Relaxed structures from a DFT study of the etch step (*O)2SiF2 + HCl(g) + H2O(g) → (*O)SiClF2 + *OH + H2O(g) (HCl breaking the Si-O back bond, with H2O as the proton's relay; once the site has reacted with 1 HF) on α-cristobalite SiO2(101) with 4.9 single silanols per nm²

They can include metastable forms and reference structures, such as a clean host or a free molecule. Learned potentials proposed many of the starting structures, and made any amorphous part.

A slab (ClF2H19O64Si32), relaxed in r2SCAN+rVV10 with the first 40 atoms held:
118
Lattice="12.8567 0 0 -2.0524 12.6918 0 0 0 25" pbc="T T F"
H 7.08 2.814 6
H 3.353 5.987 6
H -0.375 9.16 6
H 8.755 12.333 6
H 1.73 0.184 6.474
H 10.859 3.357 6.474
H 7.132 6.53 6.474
H 3.405 9.703 6.474
O 5.86 1.102 7.332
O 2.133 4.275 7.332
O 11.262 7.448 7.332
O 7.535 10.621 7.332
Si 6.589 2.542 7.355
Si 2.862 5.715 7.355
Si -0.866 8.888 7.355
Si 8.264 12.061 7.355
Si 2.254 0.295 7.843
O 9.267 0.518 7.774
Si 11.383 3.467 7.843
O 5.539 3.691 7.774
Si 7.656 6.64 7.843
O 1.812 6.864 7.774
Si 3.929 9.813 7.843
O 10.941 10.037 7.774
O 0 2.816 7.898
O 9.129 5.989 7.898
O 5.402 9.162 7.898
O 1.675 12.335 7.898
Si 5.232 0.017 8.345
O 2.383 1.84 8.29
Si 1.505 3.19 8.345
O 11.512 5.013 8.29
Si 10.634 6.363 8.345
O 7.785 8.186 8.29
Si 6.907 9.536 8.345
O 4.058 11.358 8.29
O 7.806 2.577 8.414
O 4.078 5.75 8.414
O 0.351 8.923 8.414
O 9.481 12.096 8.414
Si 9.102 1.716 8.844
O 10.405 2.669 8.868
Si 5.381 4.894 8.851
O 6.679 5.852 8.861
Si 1.648 8.065 8.855
O 2.952 9.021 8.862
Si 10.778 11.239 8.853
O -0.771 12.189 8.861
O 1.542 3.851 9.812
O 10.631 7.029 9.815
O 6.98 10.151 9.823
O 5.262 0.609 9.856
O 8.857 1.087 10.32
O 5.241 4.311 10.35
O 1.448 7.504 10.356
O 10.559 10.696 10.353
H 5.374 11.942 10.703
O 0.093 2.2 11.224
Si 4.589 0.482 11.327
Si 0.868 3.619 11.256
O 9.124 5.499 11.304
Si 9.97 6.884 11.277
O 5.406 8.632 11.336
Si 6.257 10.006 11.257
O 5.24 11.27 11.382
O 1.785 11.75 11.415
O 3.563 1.706 11.58
O -0.163 4.828 11.554
O 8.997 8.122 11.602
Si 9.416 1.408 11.813
Si 5.693 4.569 11.885
Si 1.924 7.698 11.893
Si 11.058 10.929 11.877
O 10.859 0.736 12.008
O 9.579 3.004 11.995
O 3.402 7.088 12.105
O -0.337 10.266 12.051
O 7.158 3.943 12.2
O 5.808 6.147 12.206
Si 12.387 1.166 12.341
Si 8.718 4.326 12.328
O 2.018 9.258 12.306
O -1.657 12.494 12.254
O 5.746 0.629 12.442
O 2.018 3.655 12.387
O 11.157 6.835 12.371
Si 4.939 7.493 12.391
O 7.385 10.038 12.407
Si 1.188 10.641 12.43
Si -0.405 5.931 12.717
Si 3.358 2.819 12.76
O 4.629 3.818 12.829
O 0.885 6.9 12.845
Si 8.733 9.215 12.786
O 8.37 0.806 12.876
O 10.007 10.206 12.863
Si 6.946 0.373 13.451
O -0.297 1.923 13.763
O 9.032 4.78 13.875
O 5.237 8.001 13.908
O 1.338 11.292 13.907
H 9.95 5.048 14.063
O -0.806 5.175 14.105
F 4.906 11.62 14.07
O 3.23 2.156 14.224
O 8.562 8.505 14.225
H 4.915 8.868 14.171
H -0.416 4.306 14.264
H 2.412 1.698 14.436
H 11.921 1.679 14.477
H 7.678 8.198 14.453
F 6.669 1.318 14.704
H 1.051 10.793 14.673
H 8.595 3.761 15.142
H 7.637 2.58 15.563
Cl 10.416 1.181 15.759
H 9.326 2.282 15.817
O 8.419 3.084 15.846

A slab (ClF2H19O64Si32), relaxed in r2SCAN+rVV10 with the first 40 atoms held:
118
Lattice="12.8567 0 0 -2.0524 12.6918 0 0 0 25" pbc="T T F"
H 7.08 2.814 6
H 3.353 5.987 6
H -0.375 9.16 6
H 8.755 12.333 6
H 1.73 0.184 6.474
H 10.859 3.357 6.474
H 7.132 6.53 6.474
H 3.405 9.703 6.474
O 5.86 1.102 7.332
O 2.133 4.275 7.332
O 11.262 7.448 7.332
O 7.535 10.621 7.332
Si 6.589 2.542 7.355
Si 2.862 5.715 7.355
Si -0.866 8.888 7.355
Si 8.264 12.061 7.355
Si 2.254 0.295 7.843
O 9.267 0.518 7.774
Si 11.383 3.467 7.843
O 5.539 3.691 7.774
Si 7.656 6.64 7.843
O 1.812 6.864 7.774
Si 3.929 9.813 7.843
O 10.941 10.037 7.774
O 0 2.816 7.898
O 9.129 5.989 7.898
O 5.402 9.162 7.898
O 1.675 12.335 7.898
Si 5.232 0.017 8.345
O 2.383 1.84 8.29
Si 1.505 3.19 8.345
O 11.512 5.013 8.29
Si 10.634 6.363 8.345
O 7.785 8.186 8.29
Si 6.907 9.536 8.345
O 4.058 11.358 8.29
O 7.806 2.577 8.414
O 4.078 5.75 8.414
O 0.351 8.923 8.414
O 9.481 12.096 8.414
Si 9.108 1.72 8.848
Si 10.779 11.238 8.848
O 10.408 2.674 8.867
Si 5.377 4.892 8.854
O 6.678 5.848 8.861
Si 1.648 8.063 8.852
O 2.949 9.024 8.862
O -0.77 12.189 8.862
O 1.529 3.885 9.791
O 10.627 7.029 9.815
O 6.973 10.145 9.828
O 5.256 0.604 9.863
O 8.925 1.109 10.343
O 5.193 4.305 10.347
O 1.449 7.487 10.346
O 10.57 10.674 10.341
H 5.396 11.934 10.731
O 0.114 2.218 11.202
Si 0.854 3.657 11.231
Si 4.605 0.493 11.342
O 9.104 5.497 11.285
Si 9.957 6.872 11.275
Si 6.261 9.991 11.268
O 5.411 8.617 11.353
O 5.242 11.257 11.4
O 1.821 11.754 11.478
O 3.56 1.696 11.611
O -0.196 4.838 11.551
O 8.993 8.123 11.602
Si 9.47 1.459 11.84
Si 5.679 4.54 11.878
Si 1.93 7.674 11.881
Si 11.076 10.918 11.858
O 9.589 3.047 12.049
O -0.321 10.249 12.047
O 10.92 0.822 12.115
O 7.143 3.903 12.116
O 3.404 7.061 12.097
O 5.803 6.117 12.204
O -1.606 12.488 12.192
Si 12.479 1.176 12.348
O 2.026 3.725 12.334
O 2.043 9.24 12.275
Si 8.679 4.354 12.352
O 11.143 6.842 12.374
Si 4.94 7.464 12.395
O 7.392 10.031 12.415
Si 1.203 10.606 12.428
O 5.769 0.667 12.455
Si -0.422 5.939 12.724
Si 3.314 2.84 12.754
O 4.624 3.788 12.846
O 0.878 6.902 12.834
Si 8.751 9.216 12.786
O 8.431 0.788 12.877
O 10.014 10.226 12.851
Si 6.993 0.423 13.447
O -0.132 1.847 13.808
O 8.86 4.865 13.872
O 5.226 7.955 13.919
O 1.336 11.176 13.952
H 0.789 1.86 14.119
O -0.786 5.2 14.124
F 4.889 11.675 14.091
O 2.861 2.207 14.166
H 9.752 5.061 14.186
O 8.62 8.534 14.241
H 4.934 8.831 14.185
H -0.409 4.33 14.293
H 7.813 8.046 14.434
F 6.737 1.367 14.699
H 3.429 1.634 14.727
H 0.893 10.713 14.679
H 2.147 12.423 14.932
O 4.23 0.423 15.625
H 5.158 0.662 15.746
H 1.231 11.974 16.734
Cl 0.509 10.925 17.026

A slab (ClF2H19O64Si32), relaxed in r2SCAN+rVV10 with the first 40 atoms held:
118
Lattice="12.8567 0 0 -2.0524 12.6918 0 0 0 25" pbc="T T F"
H 7.08 2.814 6
H 3.353 5.987 6
H -0.375 9.16 6
H 8.755 12.333 6
H 1.73 0.184 6.474
H 10.859 3.357 6.474
H 7.132 6.53 6.474
H 3.405 9.703 6.474
O 5.86 1.102 7.332
O 2.133 4.275 7.332
O 11.262 7.448 7.332
O 7.535 10.621 7.332
Si 6.589 2.542 7.355
Si 2.862 5.715 7.355
Si -0.866 8.888 7.355
Si 8.264 12.061 7.355
Si 2.254 0.295 7.843
O 9.267 0.518 7.774
Si 11.383 3.467 7.843
O 5.539 3.691 7.774
Si 7.656 6.64 7.843
O 1.812 6.864 7.774
Si 3.929 9.813 7.843
O 10.941 10.037 7.774
O 0 2.816 7.898
O 9.129 5.989 7.898
O 5.402 9.162 7.898
O 1.675 12.335 7.898
Si 5.232 0.017 8.345
O 2.383 1.84 8.29
Si 1.505 3.19 8.345
O 11.512 5.013 8.29
Si 10.634 6.363 8.345
O 7.785 8.186 8.29
Si 6.907 9.536 8.345
O 4.058 11.358 8.29
O 7.806 2.577 8.414
O 4.078 5.75 8.414
O 0.351 8.923 8.414
O 9.481 12.096 8.414
Si 9.105 1.72 8.844
Si 10.778 11.236 8.85
O 10.408 2.671 8.867
Si 5.374 4.891 8.852
O 6.678 5.844 8.862
Si 1.653 8.067 8.851
O 2.952 9.028 8.859
O -0.773 12.191 8.862
O 5.309 0.622 9.845
O 1.481 3.848 9.819
O 10.659 6.999 9.827
O 6.964 10.149 9.831
O 8.899 1.113 10.334
O 5.155 4.296 10.334
O 10.567 10.662 10.341
O 1.48 7.513 10.352
H 5.27 11.841 10.779
Si 4.581 0.488 11.279
O 0.049 2.23 11.292
Si 0.829 3.655 11.283
O 9.067 5.485 11.263
Si 9.972 6.827 11.275
Si 6.27 9.953 11.278
O 1.756 11.767 11.321
O 5.539 8.517 11.362
O 3.527 1.694 11.487
O 5.19 11.154 11.451
O -0.179 4.857 11.647
O 9.01 8.095 11.563
Si 9.407 1.448 11.839
Si 5.657 4.491 11.864
Si 1.958 7.739 11.885
Si 11.076 10.891 11.861
O 7.128 3.843 12.036
O 10.842 0.77 12.123
O 9.583 3.031 12.073
O 3.419 7.106 12.122
O -0.309 10.265 12.052
O 5.786 6.051 12.237
O -1.661 12.468 12.196
Si 8.647 4.333 12.318
O 2.077 9.308 12.268
O 5.682 0.64 12.447
Si 12.395 1.13 12.363
O 2.02 3.671 12.375
O 11.111 6.785 12.42
Si 4.969 7.433 12.434
O 7.432 10.061 12.411
Si 1.222 10.666 12.378
Si 3.312 2.763 12.697
Si 8.752 9.171 12.746
O 4.618 3.708 12.827
Si -0.378 5.99 12.808
O 0.869 7.017 12.821
O 8.333 0.81 12.854
O 10.034 10.156 12.854
Si 6.889 0.546 13.487
O 8.865 4.899 13.817
O 1.386 11.378 13.838
O 12.573 1.729 13.876
O 5.124 7.993 13.941
O 2.923 1.981 14.071
O 8.394 8.421 14.141
H 0.628 1.891 14.164
H 7.525 11.576 14.217
F 4.839 11.856 14.233
H 3.335 1.129 14.253
O -0.438 5.386 14.292
H 6.017 8.152 14.27
H 9.393 4.316 14.394
H 8.868 7.613 14.362
F 6.627 1.634 14.596
H 11.753 4.747 14.592
H 1.526 10.814 14.6
H 11.291 2.647 14.72
O 10.718 3.325 15.134
Cl 8.142 11.979 15.272
H 10.599 3.048 16.046

A slab (ClF2H19O64Si32), relaxed in r2SCAN+rVV10 with the first 40 atoms held:
118
Lattice="12.8567 0 0 -2.0524 12.6918 0 0 0 25" pbc="T T F"
H 7.08 2.814 6
H 3.353 5.987 6
H -0.375 9.16 6
H 8.755 12.333 6
H 1.73 0.184 6.474
H 10.859 3.357 6.474
H 7.132 6.53 6.474
H 3.405 9.703 6.474
O 5.86 1.102 7.332
O 2.133 4.275 7.332
O 11.262 7.448 7.332
O 7.535 10.621 7.332
Si 6.589 2.542 7.355
Si 2.862 5.715 7.355
Si -0.866 8.888 7.355
Si 8.264 12.061 7.355
Si 2.254 0.295 7.843
O 9.267 0.518 7.774
Si 11.383 3.467 7.843
O 5.539 3.691 7.774
Si 7.656 6.64 7.843
O 1.812 6.864 7.774
Si 3.929 9.813 7.843
O 10.941 10.037 7.774
O 0 2.816 7.898
O 9.129 5.989 7.898
O 5.402 9.162 7.898
O 1.675 12.335 7.898
Si 5.232 0.017 8.345
O 2.383 1.84 8.29
Si 1.505 3.19 8.345
O 11.512 5.013 8.29
Si 10.634 6.363 8.345
O 7.785 8.186 8.29
Si 6.907 9.536 8.345
O 4.058 11.358 8.29
O 7.806 2.577 8.414
O 4.078 5.75 8.414
O 0.351 8.923 8.414
O 9.481 12.096 8.414
Si 10.778 11.233 8.849
Si 9.106 1.724 8.852
O 10.412 2.669 8.869
Si 5.372 4.891 8.85
O 6.678 5.842 8.862
Si 1.651 8.066 8.852
O 2.95 9.03 8.86
O -0.775 12.191 8.864
O 1.496 3.845 9.818
O 10.684 7.017 9.817
O 6.954 10.158 9.825
O 5.301 0.61 9.85
O 5.136 4.293 10.328
O 1.475 7.499 10.346
O 10.565 10.632 10.329
O 8.902 1.178 10.373
H 5.163 11.744 10.697
O 9.123 5.438 11.175
Si 4.595 0.478 11.298
O 0.092 2.228 11.314
Si 0.857 3.662 11.286
Si 9.99 6.807 11.256
O 5.524 8.522 11.34
Si 6.28 9.948 11.282
O 1.772 11.757 11.356
O 3.553 1.687 11.534
O 5.235 11.183 11.477
O -0.163 4.854 11.628
O 9.007 8.052 11.56
Si 5.666 4.497 11.846
Si 11.073 10.853 11.849
Si 9.415 1.486 11.88
Si 1.959 7.714 11.879
O 7.138 3.842 11.978
O -0.305 10.244 12.042
O 3.423 7.08 12.1
O 10.856 0.811 12.155
O 9.569 3.056 12.218
O 5.804 6.057 12.208
O -1.668 12.437 12.156
Si 8.631 4.385 12.301
O 2.08 9.284 12.257
O 5.739 0.625 12.428
Si 12.43 1.114 12.352
O 2.05 3.687 12.373
O 11.116 6.762 12.414
Si 4.968 7.43 12.412
O 7.442 10.021 12.402
Si 1.225 10.639 12.391
Si 3.337 2.783 12.72
Si 8.752 9.128 12.747
O 4.65 3.716 12.836
Si -0.377 5.967 12.807
O 0.877 6.988 12.82
O 10.031 10.127 12.848
O 8.398 0.808 12.947
Si 6.919 0.465 13.486
O 8.73 5.163 13.711
O -0.249 1.631 13.898
O 5.109 7.987 13.92
O 1.384 11.317 13.863
O 2.93 2.042 14.11
O 8.426 8.361 14.137
H 0.643 1.831 14.22
H 8.713 7.442 14.218
F 4.874 11.756 14.189
O -0.431 5.318 14.269
H 5.993 8.167 14.26
H 3.453 1.296 14.418
H 9.047 4.707 14.522
F 6.628 1.501 14.641
H 1.484 10.735 14.62
H 9.739 1.053 14.712
H 11.647 4.924 14.69
H 11.284 1.382 14.848
O 10.419 1.34 15.342
H 10.223 2.483 15.678
Cl 10.12 3.971 16.098

A slab (ClF2H17O63Si32), relaxed in r2SCAN+rVV10 with the first 40 atoms held:
115
Lattice="12.8567 0 0 -2.0524 12.6918 0 0 0 25" pbc="T T F"
H 7.08 2.814 6
H 3.353 5.987 6
H -0.375 9.16 6
H 8.755 12.333 6
H 1.73 0.184 6.474
H 10.859 3.357 6.474
H 7.132 6.53 6.474
H 3.405 9.703 6.474
O 5.86 1.102 7.332
O 2.133 4.275 7.332
O 11.262 7.448 7.332
O 7.535 10.621 7.332
Si 6.589 2.542 7.355
Si 2.862 5.715 7.355
Si -0.866 8.888 7.355
Si 8.264 12.061 7.355
Si 2.254 0.295 7.843
O 9.267 0.518 7.774
Si 11.383 3.467 7.843
O 5.539 3.691 7.774
Si 7.656 6.64 7.843
O 1.812 6.864 7.774
Si 3.929 9.813 7.843
O 10.941 10.037 7.774
O 0 2.816 7.898
O 9.129 5.989 7.898
O 5.402 9.162 7.898
O 1.675 12.335 7.898
Si 5.232 0.017 8.345
O 2.383 1.84 8.29
Si 1.505 3.19 8.345
O 11.512 5.013 8.29
Si 10.634 6.363 8.345
O 7.785 8.186 8.29
Si 6.907 9.536 8.345
O 4.058 11.358 8.29
O 7.806 2.577 8.414
O 4.078 5.75 8.414
O 0.351 8.923 8.414
O 9.481 12.096 8.414
Si 9.106 1.72 8.847
O 10.407 2.672 8.866
Si 5.378 4.892 8.852
O 6.678 5.85 8.859
Si 1.649 8.063 8.853
O 2.951 9.021 8.861
Si 10.778 11.237 8.851
O -0.777 12.192 8.86
O 1.534 3.873 9.804
O 10.66 7.05 9.804
O 6.948 10.151 9.831
O 5.251 0.607 9.854
O 5.207 4.299 10.342
O 1.458 7.48 10.346
O 10.551 10.677 10.347
O 8.926 1.122 10.355
H 5.491 12.037 10.886
O 0.094 2.249 11.236
O 9.056 5.563 11.221
Si 9.951 6.908 11.24
O 1.574 11.742 11.222
Si 4.493 0.424 11.279
Si 0.866 3.671 11.252
O 5.386 8.623 11.347
Si 6.218 10 11.265
O 5.209 11.275 11.41
O 9.006 8.174 11.55
O 3.55 1.71 11.553
O -0.16 4.878 11.567
Si 9.476 1.539 11.831
Si 5.68 4.562 11.871
Si 1.913 7.732 11.882
Si 11.026 10.924 11.876
O 9.625 3.133 11.976
O 10.9 0.87 12.147
O 7.158 3.964 12.138
O -0.403 10.224 12.117
O 5.773 6.143 12.172
O 3.369 7.107 12.16
O 2.022 9.313 12.195
O -1.642 12.497 12.188
Si 8.693 4.419 12.307
Si 1.133 10.653 12.347
Si 12.468 1.193 12.37
O 2.028 3.706 12.376
O 11.1 6.843 12.377
Si 4.914 7.491 12.42
O 7.351 10.058 12.413
H 4.153 12.36 12.426
O 5.542 0.375 12.517
Si 3.342 2.822 12.717
Si -0.427 5.987 12.721
Si 8.697 9.227 12.747
O 4.628 3.793 12.827
O 0.835 6.988 12.836
O 8.387 0.962 12.88
O 9.936 10.258 12.867
O -0.127 1.835 13.84
O 8.981 4.95 13.813
O 1.29 11.28 13.839
O 5.097 8.037 13.929
O 2.965 2.107 14.131
H 9.906 4.952 14.101
O -0.802 5.248 14.125
O 8.363 8.451 14.134
H 0.787 1.795 14.16
H 5.994 8.199 14.246
H 2.169 11.255 14.226
H -0.34 4.433 14.347
Si 7.94 0.885 14.41
H 3.522 1.379 14.421
H 8.858 7.658 14.36
F 5.187 12.191 14.664
F 6.902 2.008 14.758
Cl 9.522 1.063 15.64

A slab (ClF2H17O63Si32), relaxed in r2SCAN+rVV10 with the first 40 atoms held:
115
Lattice="12.8567 0 0 -2.0524 12.6918 0 0 0 25" pbc="T T F"
H 7.08 2.814 6
H 3.353 5.987 6
H -0.375 9.16 6
H 8.755 12.333 6
H 1.73 0.184 6.474
H 10.859 3.357 6.474
H 7.132 6.53 6.474
H 3.405 9.703 6.474
O 5.86 1.102 7.332
O 2.133 4.275 7.332
O 11.262 7.448 7.332
O 7.535 10.621 7.332
Si 6.589 2.542 7.355
Si 2.862 5.715 7.355
Si -0.866 8.888 7.355
Si 8.264 12.061 7.355
Si 2.254 0.295 7.843
O 9.267 0.518 7.774
Si 11.383 3.467 7.843
O 5.539 3.691 7.774
Si 7.656 6.64 7.843
O 1.812 6.864 7.774
Si 3.929 9.813 7.843
O 10.941 10.037 7.774
O 0 2.816 7.898
O 9.129 5.989 7.898
O 5.402 9.162 7.898
O 1.675 12.335 7.898
Si 5.232 0.017 8.345
O 2.383 1.84 8.29
Si 1.505 3.19 8.345
O 11.512 5.013 8.29
Si 10.634 6.363 8.345
O 7.785 8.186 8.29
Si 6.907 9.536 8.345
O 4.058 11.358 8.29
O 7.806 2.577 8.414
O 4.078 5.75 8.414
O 0.351 8.923 8.414
O 9.481 12.096 8.414
Si 9.105 1.72 8.848
Si 10.777 11.237 8.849
O 10.408 2.672 8.868
Si 5.378 4.892 8.854
O 6.678 5.849 8.86
Si 1.65 8.065 8.854
O 2.952 9.021 8.862
O -0.775 12.189 8.862
O 1.548 3.883 9.8
O 10.651 7.04 9.809
O 6.94 10.156 9.829
O 5.264 0.596 9.855
O 5.211 4.297 10.344
O 10.537 10.668 10.338
O 8.916 1.128 10.355
O 1.456 7.496 10.353
H 5.397 12.002 10.966
O 0.183 2.199 11.214
O 9.109 5.479 11.219
Si 9.957 6.857 11.249
Si 4.513 0.441 11.284
Si 0.898 3.649 11.252
O 5.432 8.571 11.341
Si 6.216 9.978 11.264
O 1.622 11.74 11.275
O 5.155 11.199 11.446
O 3.532 1.715 11.491
O -0.162 4.824 11.578
O 8.984 8.099 11.582
Si 9.515 1.472 11.826
Si 5.687 4.532 11.878
Si 1.921 7.711 11.892
Si 11.044 10.877 11.859
O 10.97 0.832 12.045
O -0.377 10.167 12.046
O 9.614 3.055 12.079
O 7.164 3.933 12.14
O 3.382 7.088 12.145
O 5.778 6.106 12.208
O -1.594 12.442 12.201
Si 12.524 1.148 12.335
Si 8.701 4.371 12.331
O 2.021 9.281 12.268
O 2.05 3.705 12.386
O 11.118 6.811 12.375
Si 4.927 7.464 12.422
O 7.371 10.053 12.395
Si 1.142 10.632 12.352
O 5.542 0.517 12.53
Si 3.349 2.786 12.699
Si -0.418 5.945 12.723
Si 8.698 9.194 12.748
H 4.071 12.446 12.65
O 4.641 3.747 12.83
O 0.852 6.939 12.835
O 8.525 0.76 12.892
O 9.966 10.195 12.853
O -0.125 1.8 13.811
O 8.967 4.97 13.818
O 1.297 11.334 13.815
O 5.092 8.028 13.927
O 2.979 2.01 14.083
H 9.886 4.957 14.123
O -0.791 5.217 14.134
O 8.347 8.449 14.149
H 0.781 1.764 14.153
H 5.984 8.219 14.239
H 3.472 1.202 14.268
H -0.346 4.39 14.344
H 8.764 7.602 14.335
Si 8.472 0.2 14.387
F 5.256 11.837 14.479
H 1.399 10.759 14.576
F 7.754 12.161 14.769
Cl 8.131 1.678 15.704

A slab (ClF2H17O63Si32), relaxed in r2SCAN+rVV10 with the first 40 atoms held:
115
Lattice="12.8567 0 0 -2.0524 12.6918 0 0 0 25" pbc="T T F"
H 7.08 2.814 6
H 3.353 5.987 6
H -0.375 9.16 6
H 8.755 12.333 6
H 1.73 0.184 6.474
H 10.859 3.357 6.474
H 7.132 6.53 6.474
H 3.405 9.703 6.474
O 5.86 1.102 7.332
O 2.133 4.275 7.332
O 11.262 7.448 7.332
O 7.535 10.621 7.332
Si 6.589 2.542 7.355
Si 2.862 5.715 7.355
Si -0.866 8.888 7.355
Si 8.264 12.061 7.355
Si 2.254 0.295 7.843
O 9.267 0.518 7.774
Si 11.383 3.467 7.843
O 5.539 3.691 7.774
Si 7.656 6.64 7.843
O 1.812 6.864 7.774
Si 3.929 9.813 7.843
O 10.941 10.037 7.774
O 0 2.816 7.898
O 9.129 5.989 7.898
O 5.402 9.162 7.898
O 1.675 12.335 7.898
Si 5.232 0.017 8.345
O 2.383 1.84 8.29
Si 1.505 3.19 8.345
O 11.512 5.013 8.29
Si 10.634 6.363 8.345
O 7.785 8.186 8.29
Si 6.907 9.536 8.345
O 4.058 11.358 8.29
O 7.806 2.577 8.414
O 4.078 5.75 8.414
O 0.351 8.923 8.414
O 9.481 12.096 8.414
Si 10.777 11.237 8.849
Si 9.104 1.719 8.85
O 10.408 2.671 8.868
Si 5.378 4.892 8.853
O 6.678 5.849 8.86
Si 1.65 8.064 8.853
O 2.952 9.021 8.862
O -0.775 12.19 8.862
O 1.55 3.884 9.8
O 10.653 7.045 9.807
O 6.944 10.156 9.829
O 5.262 0.596 9.855
O 5.21 4.299 10.344
O 10.537 10.67 10.339
O 8.915 1.129 10.36
O 1.455 7.492 10.351
H 5.404 12.005 10.93
O 0.186 2.198 11.211
O 9.109 5.485 11.214
Si 9.959 6.861 11.247
Si 4.514 0.441 11.286
Si 0.9 3.649 11.251
O 5.43 8.581 11.345
Si 6.219 9.985 11.262
O 1.617 11.743 11.276
O 5.165 11.214 11.431
O 3.54 1.717 11.502
O -0.162 4.823 11.577
O 8.984 8.101 11.583
Si 9.514 1.478 11.832
Si 5.69 4.539 11.875
Si 1.922 7.709 11.888
Si 11.047 10.879 11.86
O 10.97 0.837 12.043
O -0.376 10.168 12.046
O 9.619 3.064 12.072
O 7.167 3.938 12.134
O 3.384 7.086 12.138
O 5.784 6.114 12.202
O -1.595 12.443 12.206
Si 12.524 1.151 12.334
Si 8.703 4.376 12.326
O 2.023 9.279 12.261
O 2.052 3.707 12.384
O 11.121 6.813 12.372
Si 4.927 7.468 12.421
O 7.375 10.059 12.394
Si 1.144 10.63 12.352
O 5.553 0.5 12.525
H 4.081 12.423 12.615
Si 3.354 2.795 12.703
Si -0.416 5.945 12.722
Si 8.699 9.197 12.747
O 4.645 3.758 12.831
O 0.855 6.938 12.834
O 8.524 0.788 12.911
O 9.969 10.195 12.853
O -0.119 1.809 13.807
O 8.968 4.975 13.813
O 1.302 11.322 13.819
O 5.083 8.026 13.929
H 0.789 1.775 14.145
O 2.984 2.029 14.093
H 9.887 4.968 14.118
O -0.791 5.217 14.131
H 5.972 8.228 14.245
O 8.349 8.458 14.152
H 3.494 1.236 14.298
H -0.356 4.381 14.333
H 8.754 7.604 14.334
Si 8.378 0.222 14.396
F 5.257 11.759 14.395
H 1.453 10.744 14.569
Cl 8.052 12.21 15.146
F 7.833 1.349 15.341

A slab (ClF2H17O63Si32), relaxed in r2SCAN+rVV10 with the first 40 atoms held:
115
Lattice="12.8567 0 0 -2.0524 12.6918 0 0 0 25" pbc="T T F"
H 7.08 2.814 6
H 3.353 5.987 6
H -0.375 9.16 6
H 8.755 12.333 6
H 1.73 0.184 6.474
H 10.859 3.357 6.474
H 7.132 6.53 6.474
H 3.405 9.703 6.474
O 5.86 1.102 7.332
O 2.133 4.275 7.332
O 11.262 7.448 7.332
O 7.535 10.621 7.332
Si 6.589 2.542 7.355
Si 2.862 5.715 7.355
Si -0.866 8.888 7.355
Si 8.264 12.061 7.355
Si 2.254 0.295 7.843
O 9.267 0.518 7.774
Si 11.383 3.467 7.843
O 5.539 3.691 7.774
Si 7.656 6.64 7.843
O 1.812 6.864 7.774
Si 3.929 9.813 7.843
O 10.941 10.037 7.774
O 0 2.816 7.898
O 9.129 5.989 7.898
O 5.402 9.162 7.898
O 1.675 12.335 7.898
Si 5.232 0.017 8.345
O 2.383 1.84 8.29
Si 1.505 3.19 8.345
O 11.512 5.013 8.29
Si 10.634 6.363 8.345
O 7.785 8.186 8.29
Si 6.907 9.536 8.345
O 4.058 11.358 8.29
O 7.806 2.577 8.414
O 4.078 5.75 8.414
O 0.351 8.923 8.414
O 9.481 12.096 8.414
Si 9.105 1.719 8.848
Si 5.379 4.894 8.847
O 10.407 2.67 8.866
O 6.678 5.851 8.858
Si 1.65 8.063 8.853
O 2.951 9.021 8.86
Si 10.777 11.236 8.852
O -0.779 12.193 8.859
O 1.531 3.854 9.814
O 10.663 7.058 9.8
O 6.962 10.154 9.828
O 5.244 0.614 9.854
O 5.217 4.297 10.335
O 1.467 7.47 10.342
O 10.547 10.674 10.347
O 8.912 1.124 10.358
H 5.561 12.091 10.86
O 9.057 5.579 11.214
Si 9.955 6.921 11.236
O 1.521 11.766 11.183
Si 4.478 0.421 11.275
O 0.053 2.26 11.255
Si 0.86 3.662 11.264
O 5.348 8.679 11.341
Si 6.219 10.029 11.255
O 5.247 11.334 11.376
O 9.007 8.184 11.549
O 3.584 1.73 11.594
O -0.142 4.891 11.575
Si 9.453 1.555 11.836
Si 5.69 4.604 11.854
Si 1.913 7.756 11.877
Si 11.014 10.923 11.878
O 9.621 3.148 11.958
O 5.783 6.192 12.114
O 2.007 9.341 12.148
O -0.421 10.215 12.128
O 10.867 0.866 12.159
O 7.159 3.998 12.15
O 3.369 7.138 12.182
O -1.665 12.499 12.179
Si 8.701 4.438 12.302
Si 1.113 10.676 12.326
H 4.155 12.293 12.347
Si 12.437 1.187 12.376
O 2.013 3.668 12.397
O 11.103 6.851 12.372
Si 4.916 7.526 12.41
O 7.345 10.064 12.409
O 5.52 0.275 12.516
Si 3.371 2.857 12.744
Si -0.419 6.006 12.722
Si 8.688 9.232 12.746
O 4.63 3.866 12.822
O 0.836 7.014 12.836
O 8.348 1.019 12.891
O 9.922 10.266 12.873
O 8.999 4.962 13.809
O 1.282 11.309 13.806
O -0.168 1.81 13.856
O 5.146 8.046 13.922
H 2.113 11.767 13.97
H 9.925 4.959 14.096
O -0.798 5.274 14.129
O 8.34 8.453 14.129
H 0.709 1.685 14.239
O 3.084 2.19 14.198
H 6.055 8.189 14.214
Si 7.876 0.964 14.416
H -0.308 4.484 14.379
H 8.841 7.666 14.363
H 3.842 1.893 14.708
F 6.653 1.917 14.675
Cl 5.323 11.781 14.955
F 9.041 1.468 15.342
